Relaxed point defects in Nd6Y6B5I49 (C2)

Each is one defect in a periodic cell, named by the atoms that it adds and removes. Nearby atoms may have rearranged, and its site needn't be the most stable one. Unless it was free, the lattice is the bulk crystal's, which may come from another functional.

One B vacancy (B4I49Nd6Y6, net moment 1 μB), relaxed in r2SCAN:
65
Lattice="6.7084 -11.6137 0.0558 0 23.2273 0 -1.7774 0 24.3679" pbc="T T T"
I 4.869 -4.857 0.043
B 0 0.081 0
I 0 2.204 0
B 0 7.819 0
I 0 9.943 0
I 4.869 10.632 0.046
B 0 15.563 0
I 0 17.687 0
I 4.869 2.888 0.056
I 4.316 -2.476 3.726
I 2.345 1.501 3.716
I 0.067 5.092 3.703
I 4.318 5.273 3.75
I 2.348 9.236 3.727
I 0.071 12.829 3.694
I 4.322 13.004 3.741
I 2.349 16.973 3.711
I 0.057 20.569 3.702
Nd 4.47 -7.664 5.53
Y 2.228 -3.8 5.495
Nd 4.469 0.082 5.518
Y 2.226 3.951 5.514
Nd 4.462 7.827 5.55
Y 2.23 11.692 5.513
I 4.304 -5.095 7.302
I 2.299 -1.333 7.27
I 4.3 2.64 7.308
I 0.035 2.784 7.274
I 2.294 6.411 7.3
I 4.302 10.4 7.324
I 0.035 10.535 7.268
I 2.278 14.171 7.276
I 0.045 18.282 7.277
I 0.387 -0.403 10.831
I 4.398 13.673 11.036
B -0.889 0.829 12.184
I 0.533 2.059 13.387
I 4.544 11.211 13.592
I 4.896 -8.83 17.149
I 2.637 -5.203 17.124
I 0.629 -1.213 17.1
I 2.653 2.558 17.148
I 0.627 6.519 17.121
I 4.886 6.668 17.146
I 0.631 14.253 17.116
I 4.896 -1.078 17.156
I 2.632 10.281 17.154
Y 2.701 0.079 18.911
Nd 0.461 3.949 18.894
Y 2.703 7.813 18.929
Nd 0.462 11.696 18.906
Y 2.705 15.565 18.91
Nd 0.469 19.441 18.874
I 4.864 -6.522 20.721
I 2.583 -2.377 20.696
I 4.86 1.215 20.73
I 0.608 1.391 20.682
I 2.582 5.359 20.713
I 4.874 8.955 20.722
I 0.615 9.137 20.698
I 2.586 13.115 20.708
I 0.613 16.887 20.674
I 0.062 -0.981 24.378
I 0.062 6.757 24.38
I 0.062 14.501 24.367
